Relaxed point defects in Li2In2BeMg5Te10 (P1)

Each is one defect in a periodic cell, named by the atoms that it adds and removes. Nearby atoms may have rearranged, and its site needn't be the most stable one. Unless it was free, the lattice is the bulk crystal's, which may come from another functional.

Be in place of one Te atom (Be4In6Li6Mg15Te29, charge -3, atomic moments summing to 0.4 μB), relaxed in r2SCAN+rVV10:
60
Lattice="-6.3551 -7.0163 -7.0668 -9.5256 7.0422 -0.0455 6.3413 0.0407 -14.2318" pbc="T T T"
Mg -3.165 -4.165 -20.005
Te -1.595 -6.316 -19.328
Mg -6.321 -1.319 -18.452
Te -4.876 -3.656 -17.736
Te 1.731 -3.415 -17.745
Mg 0.021 -5.527 -17.231
Be -3.228 1.336 -16.982
Te -1.639 -0.524 -16.433
Te -7.944 -0.62 -16.316
In -5.648 4.681 -15.658
In -3.174 -2.73 -15.624
Te -1.536 -4.912 -15.001
Te -4.538 1.852 -15.019
Te 1.336 2.141 -14.911
Li -12.625 0.049 -14.273
Li -6.343 0.024 -14.167
Li -0.063 -0.139 -14.13
Te 1.602 -2.239 -13.516
Te -1.754 5.153 -13.492
Te -4.735 -2.062 -13.415
Mg -3.03 2.716 -12.884
Mg -9.415 2.631 -12.807
Mg -6.202 -4.301 -12.534
Te -7.979 0.395 -12.017
Te -4.309 -6.29 -11.925
Te -1.347 0.765 -11.851
Mg 3.078 -1.319 -11.423
Mg -3.076 -1.334 -11.296
Mg -9.296 -2.021 -11.196
Te -4.772 3.515 -10.748
Te -1.669 -3.716 -10.645
Be -7.795 -4.013 -10.514
Mg -6.374 1.308 -10
Be -12.607 1.329 -9.917
Be -0.006 1.421 -9.924
Te -11.142 -0.615 -9.325
Te 1.495 -0.456 -9.247
Te -4.618 -0.634 -9.136
In -6.25 -3.002 -8.992
In -0.055 -2.711 -8.561
In -3.089 4.131 -8.546
Te -4.36 -5.007 -7.91
Te -1.304 2.047 -7.907
Te -8.036 2.131 -7.898
Li -6.405 -6.767 -7.353
Li -9.577 -0.058 -7.077
Li -3.114 0.156 -7.034
Te -7.869 -2.165 -6.592
Te -4.726 4.937 -6.43
Te -1.539 -1.972 -6.316
Mg -12.516 2.77 -5.662
Mg -6.524 2.912 -5.733
Te -4.996 0.742 -5.162
Te -10.876 0.694 -4.754
Mg -6.389 -1.493 -4.365
Mg 0.081 -1.111 -4.21
Te -8.218 3.446 -3.47
Mg -3.749 2.07 -3.151
Te -1.428 0.674 -2.689
In -6.48 4.359 -1.388

Be in place of one In atom (Be4In5Li6Mg15Te30, charge -1), relaxed in r2SCAN+rVV10:
60
Lattice="-6.3551 -7.0163 -7.0668 -9.5256 7.0422 -0.0455 6.3413 0.0407 -14.2318" pbc="T T T"
Mg -3.227 -4.198 -20.012
Te -1.559 -6.269 -19.296
Mg -6.258 -1.338 -18.588
Te 1.618 -3.471 -17.816
Te -4.882 -3.674 -17.747
Mg -0.063 -5.61 -17.107
Be -3.138 1.498 -17.078
Te -7.868 -0.625 -16.41
Te -1.687 -0.439 -16.389
In -3.189 -2.711 -15.684
In -6.208 4.218 -15.673
Te -4.539 2.04 -15.085
Te -1.612 -4.895 -14.926
Li -6.321 0.088 -14.272
Li 0.013 0.189 -14.248
Te -1.383 4.97 -13.749
Te 1.574 -2.038 -13.564
Te -4.733 -1.989 -13.474
Mg -2.914 2.845 -12.903
Mg -6.185 -4.263 -12.791
Mg -9.495 2.815 -12.821
Te -7.911 0.691 -12.155
Te -4.557 -6.295 -11.862
Te -1.37 0.74 -11.916
Mg 3.168 -1.288 -11.403
Mg -3.049 -1.393 -11.334
Mg -9.629 -1.29 -11.291
Te -4.711 3.544 -10.786
Te -7.918 -3.49 -10.7
Te -1.702 -3.764 -10.58
Mg -6.386 1.414 -10.003
Be -0.023 1.396 -9.989
Be -12.729 1.273 -9.934
Te 1.468 -0.495 -9.297
Te -11.424 -0.718 -9.238
Te -4.686 -0.649 -9.224
In -3.048 4.192 -8.577
In -6.221 -2.874 -8.514
In 0 -2.781 -8.529
Te -1.36 2.016 -7.99
Te -4.544 -5.048 -7.916
Te -7.943 2.098 -7.811
Li -9.68 0.002 -7.182
Li -15.767 -0.034 -7.121
Li -3.094 0.048 -7.136
Li 3.112 0.029 -7.104
Te -4.75 4.954 -6.484
Te -7.93 -2.064 -6.44
Te -1.513 -2.016 -6.317
Mg -12.504 2.749 -5.729
Mg -6.361 2.822 -5.608
Te -4.693 0.714 -5.076
Te -10.845 0.754 -4.774
Mg -6.358 -1.299 -4.273
Mg -9.366 5.614 -4.189
Te -7.908 3.397 -3.324
Mg -3.305 1.445 -2.832
Te -1.557 -0.613 -2.1
Be -6.385 4.265 -1.475
Te -4.934 2.37 -0.83

In in place of one Te atom (Be3In7Li6Mg15Te29, charge +1), relaxed in r2SCAN+rVV10:
60
Lattice="-6.3551 -7.0163 -7.0668 -9.5256 7.0422 -0.0455 6.3413 0.0407 -14.2318" pbc="T T T"
Mg -3.1 -4.152 -19.832
Te -1.494 -6.286 -19.186
Mg -6.205 -1.365 -18.435
Te 1.633 -3.457 -17.769
Te -4.916 -3.762 -17.692
Mg -9.537 1.438 -17.066
Be -3.216 1.369 -17.063
Te -1.657 -0.471 -16.431
Te -7.845 -0.641 -16.303
In -3.135 -2.733 -15.744
In -6.134 4.25 -15.721
Te -4.537 2.023 -15.071
Te 1.654 2.166 -14.95
Te -1.613 -4.945 -14.819
Li -6.333 0.138 -14.208
Li -0.04 0.111 -14.245
Te 1.704 -1.944 -13.59
Te -4.721 -2.037 -13.526
Mg -5.753 -4.566 -13.362
Te -1.541 4.963 -13.449
Mg 0.098 -3.993 -12.837
Mg -2.994 2.7 -12.813
Te -8.07 0.719 -12.126
In -7.964 -2.389 -12.004
Te -1.419 0.607 -11.91
Te -4.398 -6.426 -11.835
Mg -10.847 0.186 -11.84
Mg 3.228 -1.302 -11.359
Mg -3.185 -1.436 -11.236
Te -4.78 3.444 -10.722
Te -1.683 -3.776 -10.589
Be -0.083 1.293 -10
Mg -6.431 1.278 -9.934
Be -12.769 1.35 -9.749
Te -5.118 -1.045 -9.333
Te 1.439 -0.561 -9.307
Te -11.21 -0.488 -9.173
In -6.956 -3.404 -8.843
In -3.011 4.148 -8.646
In -9.52 4.198 -8.519
Te -1.484 1.844 -8.025
Te -4.635 -4.987 -7.899
Te -7.908 2.076 -7.75
Li -3.411 -0.157 -7.312
Li -6.377 6.851 -7.283
Li -15.719 0.028 -7.046
Li -9.526 -0.029 -6.985
Te -7.855 -2.091 -6.377
Te -1.598 -2.018 -6.369
Te -4.602 4.87 -6.389
Mg -12.587 2.729 -5.743
Mg -6.242 2.716 -5.614
Te -4.421 0.799 -4.945
Te -10.914 0.743 -4.757
Mg -6.215 -1.236 -4.311
Mg -9.424 5.548 -4.288
Te -8.026 3.258 -3.503
Mg -2.878 1.63 -2.757
Te -1.372 -0.629 -2.084
In -6.351 4.237 -1.432

In in place of one Te atom (Be3In7Li6Mg15Te29, charge +5), loosely relaxed in r2SCAN+rVV10:
60
Lattice="-6.3551 -7.0163 -7.0668 -9.5256 7.0422 -0.0455 6.3413 0.0407 -14.2318" pbc="T T T"
Mg -3.067 -4.145 -19.86
Te -1.446 -6.184 -19.192
Mg -6.25 -1.309 -18.473
Te 1.76 -3.496 -17.765
Te -4.814 -3.612 -17.69
Mg 0.005 -5.556 -17.004
Be -3.19 1.385 -16.999
Te -7.809 -0.563 -16.311
Te -1.599 -0.388 -16.25
In -3.103 -2.655 -15.616
In -6.033 4.185 -15.646
Te -4.53 1.94 -15.017
Te -1.562 -4.864 -14.822
Te 1.468 2.306 -14.793
Li -6.344 0.064 -14.165
Li -0.083 0.185 -14.006
Te 1.709 -1.885 -13.651
Mg -5.359 -4.702 -13.639
Te -4.792 -2.062 -13.474
Te -1.646 5.141 -13.45
Mg -3.003 2.841 -12.863
Mg -9.267 2.975 -12.897
Te -8.057 0.626 -12.206
Te -4.247 -6.476 -11.864
Mg -10.657 -0.004 -11.725
Te -1.478 0.816 -11.664
Mg 3.25 -1.197 -11.456
Mg -3.065 -1.494 -11.373
Te -4.873 3.494 -10.837
Te -1.602 -3.727 -10.639
Be 0.37 1.306 -10.282
Mg -6.617 1.405 -10.042
Be -12.633 1.464 -9.859
Te -4.847 -0.658 -9.418
Te 1.567 -0.494 -9.27
Te -11.232 -0.435 -9.102
In -3.073 4.311 -8.923
In -0.038 -2.712 -8.527
In -5.846 -2.718 -7.985
Te -1.492 1.972 -8.046
Te -4.481 -5.063 -7.871
Te -7.988 2.184 -7.827
Li -3.226 -0.159 -7.363
Li -6.243 6.988 -7.297
Li -6.34 -6.904 -7.061
Li -9.577 0.17 -7.049
Te -1.587 -1.981 -6.355
Te -7.921 -1.919 -6.378
Te -4.597 4.729 -6.418
In -2.889 2.625 -5.72
Mg -12.385 2.679 -5.672
Mg -6.542 2.776 -5.612
Te -4.751 0.651 -5.056
Te -10.789 0.668 -4.708
Mg -9.4 5.64 -4.314
Mg -6.503 -1.637 -4.043
Te -8.119 3.323 -3.436
Mg -3.812 0.669 -2.417
Te -1.445 -0.585 -2.143
In -6.48 4.379 -1.412

In in place of one Te atom (Be3In7Li6Mg15Te29, charge -1), relaxed in r2SCAN+rVV10:
60
Lattice="-6.3551 -7.0163 -7.0668 -9.5256 7.0422 -0.0455 6.3413 0.0407 -14.2318" pbc="T T T"
Mg -3.096 -4.125 -19.904
Te -1.566 -6.316 -19.268
Mg -6.26 -1.347 -18.418
Te 1.62 -3.432 -17.821
Te -4.828 -3.664 -17.725
Mg -0.028 -5.62 -17.124
Be -3.208 1.451 -17.085
Te -1.599 -0.364 -16.474
Te -7.915 -0.649 -16.305
In -3.028 -2.653 -15.744
In -6.198 4.371 -15.728
Te -4.589 2.113 -15.127
Te -1.576 -4.914 -14.945
Te 1.479 2.179 -14.87
Li 0.001 -0.067 -14.231
Li -6.351 0.109 -14.207
Te -4.552 -1.862 -13.59
Te 1.585 -2.257 -13.501
Te -1.687 5.076 -13.418
Mg -5.91 -4.204 -13.092
Mg -9.441 2.51 -12.768
Mg -3.044 2.729 -12.843
Te -8.001 0.227 -12.008
Te -1.342 0.722 -11.995
Te -4.505 -6.285 -11.858
Mg 3.167 -1.349 -11.396
In -7.697 -3.293 -11.253
Mg -10.021 -1.714 -11.319
Mg -3.055 -1.351 -11.282
Te -4.812 3.426 -10.753
Te -1.682 -3.756 -10.632
Be -0.012 1.378 -10.081
Mg -6.403 1.202 -9.968
Be -12.75 1.393 -9.906
Te 1.45 -0.504 -9.336
Te -11.325 -0.517 -9.197
Te -4.643 -0.721 -9.132
In -6.372 -3.06 -8.786
In -3.075 4.102 -8.587
In -0.032 -2.774 -8.549
Te -1.301 1.98 -8.09
Te -4.493 -5.036 -7.872
Te -8.057 2.035 -7.886
Li -6.329 -6.929 -7.17
Li 3.046 0.101 -7.172
Li -3.079 0.118 -7.13
Li -9.61 -0.078 -7.044
Te -4.96 4.951 -6.674
Te -7.842 -2.079 -6.456
Te -1.545 -1.997 -6.344
Mg -6.441 2.772 -5.774
Mg -12.511 2.761 -5.721
Te -4.664 0.843 -5.057
Te -10.903 0.722 -4.758
Mg -6.289 -1.241 -4.362
Mg 0.034 -1.261 -4.179
Te -8.118 3.397 -3.527
Mg -3.365 2.028 -2.934
Te -1.678 -0.345 -2.189
In -6.493 4.281 -1.36

In in place of one Te atom (Be3In7Li6Mg15Te29, charge -3), relaxed in r2SCAN+rVV10:
60
Lattice="-6.3551 -7.0163 -7.0668 -9.5256 7.0422 -0.0455 6.3413 0.0407 -14.2318" pbc="T T T"
Mg -3.148 -4.178 -19.984
Te -1.583 -6.318 -19.281
Mg -6.329 -1.333 -18.463
Te -4.879 -3.665 -17.78
Te 1.751 -3.416 -17.727
Mg 0.041 -5.527 -17.2
Be -3.235 1.324 -16.981
Te -1.598 -0.487 -16.48
Te -7.94 -0.641 -16.317
In -3.119 -2.699 -15.718
In -5.616 4.599 -15.631
Te -1.543 -4.901 -15.004
Te -4.556 1.753 -15.012
Te 1.323 2.164 -14.871
Li -3.131 -6.982 -14.304
Li -0.043 -0.166 -14.203
Li -6.378 -0.054 -14.143
Te 1.608 -2.237 -13.536
Te -4.677 -2.102 -13.513
Te -1.807 5.122 -13.459
Mg -5.945 -4.497 -12.975
Mg -3.067 2.668 -12.894
Mg -9.439 2.669 -12.808
Te -8.031 0.419 -12.022
Te -1.367 0.689 -11.976
Te -4.259 -6.451 -11.911
Mg 3.091 -1.343 -11.444
Mg -3.126 -1.358 -11.312
Mg -9.635 -1.787 -11.221
In -7.698 -3.858 -11.028
Te -4.795 3.483 -10.764
Te -1.712 -3.725 -10.638
Be -0.023 1.37 -10.088
Mg -6.411 1.296 -9.991
Be -12.664 1.352 -9.894
Te 1.469 -0.473 -9.308
Te -11.22 -0.563 -9.195
Te -4.63 -0.614 -9.139
In -6.321 -2.957 -8.809
In -0.086 -2.708 -8.566
In -3.079 4.101 -8.583
Te -1.306 1.97 -8.107
Te -4.409 -4.994 -7.88
Te -8.069 2.133 -7.891
Li -6.412 -6.777 -7.298
Li -3.11 0.172 -7.062
Li -9.572 -0.032 -7.017
Te -7.895 -2.121 -6.479
Te -4.808 4.935 -6.542
Te -1.556 -1.962 -6.318
Mg -12.522 2.776 -5.661
Mg -6.552 2.907 -5.722
Te -4.952 0.786 -5.166
Te -10.901 0.7 -4.741
Mg -6.309 -1.455 -4.344
Mg 0.011 -1.122 -4.158
Te -8.244 3.431 -3.458
Mg -3.759 2.056 -3.074
Te -1.543 0.478 -2.545
In -6.541 4.345 -1.358

In in place of one Te atom (Be3In7Li6Mg15Te29, charge +2, atomic moments summing to 0.5 μB), relaxed in r2SCAN+rVV10:
60
Lattice="-6.3551 -7.0163 -7.0668 -9.5256 7.0422 -0.0455 6.3413 0.0407 -14.2318" pbc="T T T"
Mg -3.105 -4.188 -19.858
Te -1.479 -6.263 -19.189
Mg -6.214 -1.366 -18.441
Te 1.617 -3.484 -17.77
Te -4.896 -3.75 -17.704
Be -3.232 1.33 -17.047
Mg -9.546 1.419 -17.039
Te -1.688 -0.532 -16.416
Te -7.825 -0.623 -16.298
In -3.176 -2.779 -15.684
In -6.125 4.163 -15.71
Te -4.527 1.972 -15.043
Te 1.579 2.198 -14.931
Te -1.63 -5.006 -14.78
Li -0.049 0.083 -14.259
Li -6.342 0.105 -14.186
Te 1.71 -1.969 -13.608
Te -4.773 -2.066 -13.462
Te -1.55 5.031 -13.476
Mg -5.734 -4.618 -13.365
Mg 0.13 -4.035 -12.848
Mg -2.968 2.746 -12.821
Te -8.032 0.663 -12.079
Mg -10.856 0.221 -11.892
Te -1.365 0.664 -11.948
Te -4.391 -6.473 -11.847
In -7.931 -2.387 -11.664
Mg 3.221 -1.265 -11.38
Mg -3.086 -1.399 -11.318
Te -4.731 3.541 -10.732
Te -1.672 -3.767 -10.622
Be -0.05 1.321 -10.018
Mg -6.392 1.428 -9.956
Be -12.755 1.375 -9.813
Te -4.825 -0.729 -9.303
Te 1.447 -0.543 -9.315
Te -11.213 -0.462 -9.205
In -6.52 -2.948 -8.739
In -9.528 4.231 -8.554
In -2.99 4.181 -8.611
Te -4.639 -4.97 -7.953
Te -1.441 1.889 -8.049
Te -7.917 2.123 -7.785
Li -6.344 6.719 -7.276
Li -3.2 -0.078 -7.243
Li -15.762 0.081 -7.066
Li -9.578 0.076 -7.031
Te -7.982 -2.058 -6.472
Te -1.589 -2.05 -6.369
Te -4.478 4.793 -6.262
Mg -12.589 2.72 -5.734
Mg -6.31 2.758 -5.625
Te -4.66 0.649 -5.116
Te -10.914 0.734 -4.758
Mg -6.369 -1.371 -4.34
Mg -9.425 5.521 -4.301
Te -8.054 3.233 -3.489
Mg -3.471 0.971 -2.748
Te -1.399 -0.668 -2.094
In -6.39 4.291 -1.469

In in place of one Te atom (Be3In7Li6Mg15Te29, charge +4, atomic moments summing to 0.6 μB), loosely relaxed in r2SCAN+rVV10:
60
Lattice="-6.3551 -7.0163 -7.0668 -9.5256 7.0422 -0.0455 6.3413 0.0407 -14.2318" pbc="T T T"
Mg -3.098 -4.214 -19.828
Te -1.46 -6.249 -19.188
Mg -6.241 -1.335 -18.469
Te 1.681 -3.464 -17.772
Te -4.858 -3.662 -17.689
Mg -0.024 -5.561 -17.002
Be -3.211 1.386 -17.016
Te -7.827 -0.571 -16.333
Te -1.642 -0.412 -16.303
In -3.135 -2.679 -15.651
In -6.109 4.203 -15.662
Te -4.554 1.977 -15.043
Te 1.526 2.294 -14.874
Te -1.605 -4.896 -14.821
Li -6.352 0.08 -14.199
Li -0.047 0.146 -14.131
Mg -5.41 -4.672 -13.567
Te 1.687 -1.922 -13.602
Te -4.789 -2.038 -13.48
Te -1.626 5.106 -13.469
Mg -3.016 2.813 -12.862
Mg -9.308 2.939 -12.89
Te -8.058 0.6 -12.197
Te -4.269 -6.477 -11.844
Mg -10.666 -0.08 -11.766
Te -1.424 0.783 -11.798
Mg -3.047 -1.457 -11.398
Mg 3.217 -1.235 -11.395
Te -4.822 3.495 -10.785
Te -1.629 -3.722 -10.636
Mg -6.585 1.411 -10.052
Be 0.106 1.369 -10.04
Be -12.642 1.462 -9.861
Te -4.787 -0.616 -9.39
Te 1.503 -0.48 -9.265
Te -11.233 -0.438 -9.117
In -3.013 4.25 -8.817
In -0.045 -2.716 -8.524
In -5.852 -2.687 -8.007
Te -1.432 1.974 -8.03
Te -4.5 -5.051 -7.874
Te -8 2.164 -7.848
Li -3.173 -0.043 -7.317
Li -6.256 6.884 -7.284
Li -6.33 -6.926 -7.061
Li -9.567 0.135 -7.044
Te -7.956 -1.995 -6.399
Te -1.607 -1.988 -6.358
Te -4.584 4.695 -6.429
Mg -6.488 2.748 -5.657
Mg -12.438 2.703 -5.647
In -2.534 2.867 -5.24
Te -4.721 0.663 -5.148
Te -10.827 0.686 -4.728
Mg -9.408 5.621 -4.322
Mg -6.423 -1.436 -4.151
Te -8.1 3.302 -3.477
Mg -3.68 0.828 -2.611
Te -1.444 -0.605 -2.142
In -6.469 4.358 -1.442

In in place of one Te atom (Be3In7Li6Mg15Te29, charge -4, atomic moments summing to 0.6 μB), relaxed in r2SCAN+rVV10:
60
Lattice="-6.3551 -7.0163 -7.0668 -9.5256 7.0422 -0.0455 6.3413 0.0407 -14.2318" pbc="T T T"
Mg -3.157 -4.167 -19.98
Te -1.601 -6.316 -19.313
Mg -6.349 -1.306 -18.419
Te -4.866 -3.653 -17.776
Te 1.767 -3.397 -17.727
Mg 0.06 -5.54 -17.227
Be -3.245 1.338 -16.992
Te -1.595 -0.469 -16.499
Te -7.972 -0.624 -16.33
In -3.112 -2.691 -15.711
In -5.631 4.616 -15.565
Te -1.567 -4.926 -15.034
Te -4.546 1.757 -15.021
Te 1.317 2.173 -14.877
Li -3.197 -6.959 -14.259
Li -0.095 -0.126 -14.207
Li -6.411 -0.032 -14.189
Te 1.488 -2.24 -13.605
Te -4.651 -2.043 -13.496
Te -1.813 5.124 -13.436
Mg -5.897 -4.447 -12.939
Mg -3.062 2.649 -12.89
Mg -9.472 2.622 -12.826
Te -8.069 0.371 -12.038
Te -1.332 0.701 -11.936
Te -4.261 -6.383 -11.837
Mg 3.109 -1.428 -11.583
Mg -3.09 -1.344 -11.29
Mg -9.741 -1.777 -11.214
In -7.73 -3.807 -11.053
Te -4.862 3.436 -10.91
Te -1.7 -3.726 -10.624
Mg -6.406 1.292 -10.06
Be 0.091 1.299 -10.053
Be -12.654 1.377 -9.838
Te 1.599 -0.557 -9.388
Te -4.621 -0.598 -9.134
Te -11.227 -0.543 -9.13
In -6.328 -2.936 -8.826
In -0.018 -2.711 -8.582
In -3.116 3.97 -8.503
Te -1.079 1.814 -8.034
Te -4.429 -4.968 -7.851
Te -8.045 2.093 -7.917
Li -6.419 -6.784 -7.31
Li -3.042 0.186 -7.07
Li -9.543 -0.032 -7.002
Te -7.882 -2.123 -6.469
Te -4.963 4.981 -6.42
Te -1.521 -1.985 -6.335
Mg -12.507 2.779 -5.652
Mg -6.594 2.91 -5.708
Te -4.945 0.8 -5.188
Te -10.89 0.697 -4.758
Mg -6.284 -1.438 -4.347
Mg 0.011 -1.082 -4.18
Te -8.281 3.449 -3.446
Mg -3.77 2.069 -3.085
Te -1.549 0.499 -2.559
In -6.564 4.357 -1.348

In in place of one Li atom (Be3In7Li5Mg15Te30, charge +2), loosely relaxed in r2SCAN+rVV10:
60
Lattice="-6.3551 -7.0163 -7.0668 -9.5256 7.0422 -0.0455 6.3413 0.0407 -14.2318" pbc="T T T"
Mg -3.202 -4.095 -19.946
Te -1.566 -6.245 -19.202
Mg -6.196 -1.312 -18.376
Te 1.634 -3.432 -17.81
Te -4.877 -3.7 -17.73
Be -3.2 1.402 -17.098
Mg -9.491 1.479 -17.048
Te -1.722 -0.454 -16.399
Te -7.882 -0.623 -16.337
In -3.201 -2.721 -15.649
In -6.275 4.114 -15.596
Te -4.53 2.011 -15.105
Te -1.632 -4.903 -14.932
Te 1.516 2.132 -14.948
Li -6.301 0.081 -14.266
Li -0.12 0.056 -14.231
Te -4.744 -1.975 -13.471
Te 1.557 -2.026 -13.547
Te -1.502 4.964 -13.515
Mg -6.167 -4.256 -12.827
Mg -3.079 2.691 -12.808
Mg -9.529 2.808 -12.826
Te -7.868 0.749 -12.206
Te -4.541 -6.284 -11.867
Te -1.362 0.741 -11.913
Mg 3.112 -1.368 -11.362
Mg -9.539 -1.251 -11.422
Mg -3.07 -1.367 -11.35
Te -7.911 -3.471 -10.727
Te -4.732 3.554 -10.734
Te -1.722 -3.713 -10.585
Be -12.711 1.36 -10.011
Mg -6.406 1.412 -10.015
Be -0.038 1.388 -9.98
Te -11.216 -0.462 -9.281
Te 1.469 -0.472 -9.293
Te -4.671 -0.61 -9.221
In -6.294 -2.736 -8.563
In 0.012 -2.761 -8.55
In -3.041 4.171 -8.539
Te -1.355 2.007 -7.99
Te -4.522 -4.94 -7.931
Te -7.956 2.11 -7.849
Li 3.11 0.029 -7.119
In -15.793 0.056 -7.146
Li -9.582 0.057 -7.111
Li -3.103 0.09 -7.145
Te -4.763 4.974 -6.491
Te -7.92 -2.032 -6.421
Te -1.566 -1.997 -6.38
Mg -6.28 2.777 -5.749
Mg -12.457 2.78 -5.648
Te -4.655 0.698 -5.053
Te -10.865 0.719 -4.804
Mg -9.355 5.638 -4.361
Mg -6.356 -1.265 -4.243
Te -8.055 3.294 -3.582
Mg -3.251 1.489 -2.88
Te -1.557 -0.693 -2.165
In -6.316 4.263 -1.607

In in place of one Mg atom (Be3In7Li6Mg14Te30, charge -1), relaxed in r2SCAN+rVV10:
60
Lattice="-6.3551 -7.0163 -7.0668 -9.5256 7.0422 -0.0455 6.3413 0.0407 -14.2318" pbc="T T T"
Mg -3.176 -4.247 -19.969
Te -1.544 -6.314 -19.26
Mg -6.193 -1.331 -18.513
Te -4.882 -3.711 -17.776
Te 1.565 -3.47 -17.831
Mg -9.572 1.404 -17.128
Be -3.317 1.404 -17.071
Te -7.773 -0.57 -16.387
Te -1.764 -0.462 -16.434
In -3.201 -2.759 -15.693
In -6.265 4.19 -15.685
Te -4.647 1.98 -15.07
Te 1.513 2.106 -15.012
Te -1.637 -4.93 -14.93
Li -0.107 0.04 -14.261
Li -6.359 0.046 -14.158
Te 1.551 -2.061 -13.566
Te -4.743 -2.035 -13.488
Te -1.583 5.036 -13.487
Mg -3.039 2.754 -12.887
Mg -6.199 -4.302 -12.816
Mg -9.524 2.791 -12.828
Te -7.891 0.747 -12.07
Te -1.401 0.728 -11.951
Te -4.565 -6.329 -11.864
Mg -9.632 -1.286 -11.43
Mg 3.146 -1.317 -11.394
Mg -3.084 -1.386 -11.35
Te -4.748 3.516 -10.797
Te -7.946 -3.522 -10.739
Te -1.709 -3.714 -10.597
Be -12.744 1.4 -9.979
Be -0.039 1.363 -10.027
Mg -6.486 1.483 -9.843
Te -4.762 -0.642 -9.29
Te 1.42 -0.519 -9.337
Te -11.245 -0.427 -9.242
In -2.981 4.233 -8.707
In -6.257 -2.867 -8.558
In -9.466 4.164 -8.55
Te -1.357 2.031 -8.048
Te -4.569 -5.019 -7.947
Te -7.734 2.298 -7.573
Li -3.102 0.065 -7.295
Li 3.022 0.048 -7.168
Li -9.455 0.217 -7.165
Li -15.805 0.058 -7.132
Te -4.668 5.127 -6.729
Te -8.002 -2.087 -6.501
Te -1.587 -1.989 -6.417
Mg -12.545 2.791 -5.75
Te -4.672 0.537 -5.187
Te -10.887 0.752 -4.86
In -5.3 3.285 -4.442
Mg -6.446 -1.324 -4.318
Mg -9.471 5.629 -4.301
Te -8.214 3.285 -3.474
Mg -3.243 1.291 -2.953
Te -1.518 -0.69 -2.081
In -6.415 4.286 -1.502

In in place of one Be atom (Be2In7Li6Mg15Te30, charge +1), loosely relaxed in r2SCAN+rVV10:
60
Lattice="-6.3551 -7.0163 -7.0668 -9.5256 7.0422 -0.0455 6.3413 0.0407 -14.2318" pbc="T T T"
Mg -3.133 -4.219 -19.908
Te -1.524 -6.309 -19.264
Mg -6.333 -1.444 -18.454
Te 1.636 -3.523 -17.805
Te -4.876 -3.718 -17.732
Mg -9.589 1.404 -17.122
In -3.195 1.412 -17.104
Te -1.539 -0.688 -16.342
Te -7.875 -0.626 -16.347
In -6.309 4.317 -15.656
In -3.212 -2.867 -15.619
Te 1.556 2.148 -14.966
Te -1.601 -4.99 -14.885
Te -4.721 2.1 -14.895
Li -6.367 0.009 -14.246
Li -0.05 0.111 -14.144
Te -1.606 5.047 -13.556
Te -4.714 -1.965 -13.478
Te 1.543 -2.011 -13.504
Mg -6.179 -4.227 -12.807
Mg -9.5 2.815 -12.819
Mg -2.996 2.8 -12.752
Te -7.865 0.741 -12.177
Te -4.532 -6.238 -11.88
Te -1.38 0.758 -11.885
Mg -9.528 -1.267 -11.389
Mg 3.159 -1.278 -11.357
Mg -3.07 -1.354 -11.323
Te -7.923 -3.476 -10.72
Te -4.746 3.565 -10.705
Te -1.7 -3.692 -10.609
Mg -6.389 1.41 -9.999
Be -0.032 1.383 -9.958
Be -3.206 -5.609 -9.94
Te 1.463 -0.476 -9.272
Te -11.201 -0.413 -9.305
Te -4.692 -0.626 -9.214
In -6.227 -2.843 -8.558
In -0.012 -2.746 -8.545
In -3.032 4.175 -8.546
Te -4.567 -5.019 -7.971
Te -1.356 2.007 -7.972
Te -7.949 2.137 -7.843
Li -9.497 0.016 -7.214
Li -3.101 0.066 -7.15
Li -6.288 -6.944 -7.099
Li 3.085 -0.004 -7.098
Te -7.93 -2.088 -6.462
Te -4.728 4.991 -6.485
Te -1.561 -2.016 -6.353
Mg -12.584 2.797 -5.794
Mg -6.229 2.791 -5.793
Te -4.68 0.685 -5.069
Te -11.033 0.61 -5.034
Mg -6.292 -1.381 -4.354
Mg 0.068 -1.261 -4.254
Te -7.901 3.53 -3.616
Mg -3.218 1.415 -2.897
Te -1.524 -0.628 -2.09
In -6.266 4.345 -1.421

In in place of one Be atom (Be2In7Li6Mg15Te30, charge -1), relaxed in r2SCAN+rVV10:
60
Lattice="-6.3551 -7.0163 -7.0668 -9.5256 7.0422 -0.0455 6.3413 0.0407 -14.2318" pbc="T T T"
Mg -3.219 -4.264 -20.004
Te -1.534 -6.26 -19.231
Mg -6.171 -1.315 -18.477
Te 1.817 -3.632 -17.91
Te -4.934 -3.766 -17.795
Mg -0.058 -5.531 -17.041
Te -1.169 -1.453 -16.45
Te -7.855 -0.581 -16.398
In -2.555 1.344 -16.341
In -3.171 -3.115 -15.698
In 3.011 -2.608 -15.527
Te 1.431 2.154 -15.059
Te -1.644 -5.259 -14.785
Te -4.949 2.336 -14.799
Li -6.358 0.123 -14.271
Li -0.359 0.162 -14.344
Te -4.682 -1.945 -13.65
Te -1.53 5.096 -13.531
Te 1.365 -1.826 -13.395
Mg -6.181 -4.147 -12.887
Mg 0.006 -4.184 -12.813
Mg -3.123 2.921 -12.819
Te -7.881 0.777 -12.169
Te -1.511 0.836 -11.935
Te -4.587 -6.14 -11.846
Mg -3.114 -1.345 -11.433
Mg -9.525 -1.217 -11.334
Mg 3.129 -1.232 -11.345
Te -7.937 -3.485 -10.782
Te -4.773 3.635 -10.654
Te -1.721 -3.651 -10.63
Mg -6.382 1.439 -10.008
Be -0.111 1.392 -10.023
Be -3.199 -5.575 -9.918
Te -4.721 -0.663 -9.288
Te 1.41 -0.437 -9.266
Te -11.162 -0.336 -9.25
In -6.207 -2.927 -8.611
In -0.029 -2.725 -8.556
In -3.005 4.255 -8.551
Te -1.393 2.02 -8.003
Te -4.479 -5.019 -7.895
Te -7.951 2.161 -7.859
Li -3.136 0.038 -7.198
Li -6.286 -6.942 -7.09
Li -9.537 0.083 -7.058
Li -6.542 6.857 -7.034
Te -7.989 -2.151 -6.616
Te -1.584 -2.035 -6.358
Te -4.681 4.931 -6.426
Mg -6.268 2.792 -5.751
Mg -12.243 2.555 -5.686
Te -4.749 0.624 -5.127
Mg -6.215 -1.63 -4.583
Te -10.629 0.588 -4.648
Mg 0.004 -1.172 -4.234
Te -7.901 3.719 -3.722
Mg -3.295 1.421 -2.957
Te -1.613 -0.565 -2.063
In -6.326 4.422 -1.532
